Relaxed point defects in FeCoV5N7 (P3m1)

Each is one defect in a periodic cell, named by the atoms that it adds and removes. Nearby atoms may have rearranged, and its site needn't be the most stable one. Unless it was free, the lattice is the bulk crystal's, which may come from another functional.

One N vacancy (Co9Fe9N62V45, net moment 29.8 μB), relaxed in r2SCAN:
125
Lattice="-8.2328 0 0 12.3492 -7.1298 0 -24.6985 14.2597 18.0729" pbc="T T T"
Fe 5.489 -4.775 1.204
Fe 0.035 -4.733 1.229
Fe 2.71 -4.733 1.229
Fe -4.103 -2.369 1.236
Fe -1.385 -2.369 1.236
Fe 1.372 -2.417 1.229
Fe -8.214 0.011 1.204
Fe -5.507 0.011 1.204
Fe -2.744 -0.015 1.236
N -2.744 -3.153 2.581
N 0.004 -3.171 2.571
N 2.74 -3.171 2.571
N -6.861 -0.789 2.554
N -4.103 -0.8 2.581
N -1.386 -0.8 2.581
N -10.977 1.589 2.571
N -8.23 1.583 2.554
N -5.491 1.583 2.554
V -4.115 -2.376 3.804
V -1.373 -2.376 3.804
V 1.372 -2.371 3.799
V -5.485 -0.002 3.786
V -2.744 -0.001 3.804
V -0.004 -0.002 3.786
V -9.6 2.374 3.799
V -6.861 2.381 3.786
V -4.121 2.374 3.799
N -6.861 -0.792 5.136
N -4.117 -0.792 5.145
N -1.371 -0.792 5.145
N -10.977 1.585 5.142
N -8.232 1.584 5.136
N -5.489 1.584 5.136
N -12.349 3.961 5.142
N -9.606 3.961 5.142
N -6.861 3.96 5.145
V -8.232 0 6.439
V -5.489 0 6.439
V -2.744 0.001 6.444
V -9.605 2.377 6.441
V -6.861 2.376 6.439
V -4.116 2.377 6.441
V -13.721 4.753 6.444
V -10.977 4.753 6.441
V -8.233 4.753 6.444
N -4.117 -0.792 7.762
N -1.372 -0.792 7.762
N 1.372 -0.792 7.76
N -8.233 1.584 7.76
N -5.489 1.584 7.76
N -2.744 1.585 7.762
N -12.349 3.961 7.762
N -9.605 3.961 7.762
N -6.861 3.961 7.762
V -9.605 2.377 9.077
V -6.861 2.376 9.076
V -4.117 2.377 9.077
V -13.721 4.753 9.077
V -10.977 4.753 9.077
V -8.233 4.753 9.077
V -17.838 7.13 9.076
V -15.094 7.13 9.077
V -12.349 7.13 9.076
N -8.232 1.584 10.389
N -5.489 1.584 10.389
N -2.744 1.585 10.389
N -12.349 3.961 10.389
N -9.605 3.961 10.389
N -6.861 3.961 10.388
N -16.466 6.338 10.388
N -13.721 6.338 10.388
N -10.977 6.338 10.389
V -9.605 2.377 11.712
V -6.861 2.376 11.711
V -4.116 2.377 11.712
V -13.721 4.753 11.71
V -10.977 4.753 11.712
V -8.233 4.753 11.71
V -20.581 7.13 11.711
V -17.839 7.13 11.711
V -15.094 7.13 11.71
N -12.348 3.96 13.008
N -9.606 3.96 13.008
N -6.861 3.96 13.005
N -16.467 6.338 13.005
N -13.72 6.338 13.005
N -10.977 6.336 13.012
N -23.326 8.715 13.008
N -20.583 8.715 13.012
N -17.836 8.715 13.012
V -13.713 4.748 14.357
V -8.241 4.748 14.357
V -10.977 4.759 14.359
V -17.831 7.126 14.358
V -15.094 7.139 14.357
V -12.356 7.126 14.358
V -21.95 9.504 14.359
V -19.21 9.514 14.358
V -16.47 9.504 14.359
N -16.447 6.327 15.554
N -13.74 6.327 15.554
N -19.21 6.354 15.596
N -23.326 8.715 15.584
N -20.568 8.706 15.596
N -17.852 8.706 15.596
N -27.443 11.112 15.554
N -24.698 11.09 15.584
N -21.955 11.09 15.584
Co -20.547 7.15 16.87
Co -17.872 7.15 16.87
Co -15.094 7.125 16.878
Co -21.945 9.501 16.885
Co -19.21 9.466 16.87
Co -16.475 9.501 16.885
Co -28.811 11.886 16.878
Co -26.075 11.886 16.878
Co -23.326 11.894 16.885
N -21.934 7.925 17.944
N -16.486 7.925 17.944
N -23.326 10.299 17.907
N -20.574 10.28 17.944
N -17.846 10.28 17.944
N -30.199 12.691 17.944
N -27.443 12.675 17.913
N -24.686 12.691 17.944
